Relaxed structures: Fm-3m MgSe(100) on P-4m2 Ga2AsP(001) [zincblende (100)]

2 cells of MgSe(100) on 2 of Ga2AsP(001), with [010] along [110]; the film is strained by +1.5% and +1.5% in the plane and −0.6% along its normal. The learned potential PET-MAD placed the film on the substrate, for up to three pairs of terminations. DFT then relaxed up to 6 Å on each side of the interface, with the rest of the substrate held and the rest of the film rigid, and the same atoms of each slab alone.

The strained slab of Fm-3m MgSe(100) alone (14 Mg and 14 Se atoms), relaxed in r2SCAN+rVV10:
28
Lattice="3.9122 3.9122 0 -3.9122 3.9122 0 0 0 30.24" pbc="T T F"
Se 0.001 3.909 6.91
Se 0.001 7.821 6.91
Mg -1.956 5.866 7.134
Mg 1.957 5.866 7.134
Mg 0.002 3.91 9.644
Mg 0.002 7.822 9.644
Se -1.955 5.865 9.734
Se 1.957 5.865 9.734
Mg -1.954 1.955 12.412
Se -3.91 3.911 12.412
Se 0.002 3.911 12.412
Mg -1.954 5.867 12.412
Se -1.954 1.955 15.12
Mg -3.91 3.911 15.12
Mg 0.002 3.911 15.12
Se -1.954 5.867 15.12
Mg -1.954 1.955 17.828
Se -3.91 3.911 17.828
Se 0.002 3.911 17.828
Mg -1.954 5.867 17.828
Se -1.955 5.864 20.497
Se 1.958 5.864 20.497
Mg -3.906 3.913 20.595
Mg 0.006 3.913 20.595
Mg -1.951 1.953 23.109
Mg -1.951 5.866 23.109
Se 0.005 3.905 23.314
Se 0.005 7.817 23.314

The interface (8 As, 16 Ga, 14 Mg, 8 P and 14 Se atoms), relaxed in r2SCAN+rVV10:
60
Lattice="3.9122 3.9122 0 -3.9122 3.9122 0 0 0 51.84" pbc="T T F"
Ga -0.003 5.868 6.567
P -1.734 1.958 6.681
P 1.727 1.96 6.683
Ga -1.958 3.914 8.109
Ga 1.952 3.914 8.112
As -0.003 0.003 9.572
As -0.002 3.91 9.573
Ga 0 1.956 10.997
Ga 0 5.868 10.997
P -1.956 1.956 12.338
P 1.956 1.956 12.338
Ga -1.956 3.912 13.68
Ga 1.956 3.912 13.68
As 0 0 15.119
As 0 3.912 15.119
Ga 0 1.956 16.558
Ga 0 5.868 16.558
P -1.956 1.956 17.899
P 1.956 1.956 17.899
Ga -1.956 3.912 19.241
Ga 1.956 3.912 19.241
As 0 0 20.68
As 0 3.912 20.68
Ga 0.002 1.956 22.099
Ga 0.002 5.868 22.119
P -1.939 1.954 23.447
P 1.943 1.954 23.448
Ga -1.953 3.91 24.793
Ga 1.96 3.91 24.794
As 0.004 4.202 26.253
As 0.004 7.529 26.253
Ga 0.004 1.953 26.901
Se -1.837 1.953 28.991
Se 1.846 1.953 28.99
Mg 0.005 4.112 29.003
Mg 0.005 7.619 29.003
Mg -1.876 1.953 31.678
Mg 1.884 1.953 31.678
Se 0.004 3.964 31.696
Se 0.004 7.766 31.696
Se -1.953 1.953 34.396
Mg -3.909 3.909 34.396
Mg 0.003 3.909 34.396
Se -1.953 5.865 34.396
Mg -1.953 1.953 37.104
Se -3.909 3.909 37.104
Se 0.003 3.909 37.104
Mg -1.953 5.865 37.104
Se -1.953 1.953 39.813
Mg -3.909 3.909 39.813
Mg 0.003 3.909 39.813
Se -1.953 5.865 39.813
Se 0.002 3.906 42.481
Se 0.002 7.818 42.481
Mg -1.949 1.955 42.579
Mg -1.949 5.867 42.579
Mg -3.906 3.908 45.093
Mg 0.006 3.908 45.093
Se -1.95 5.859 45.298
Se 1.962 5.859 45.298
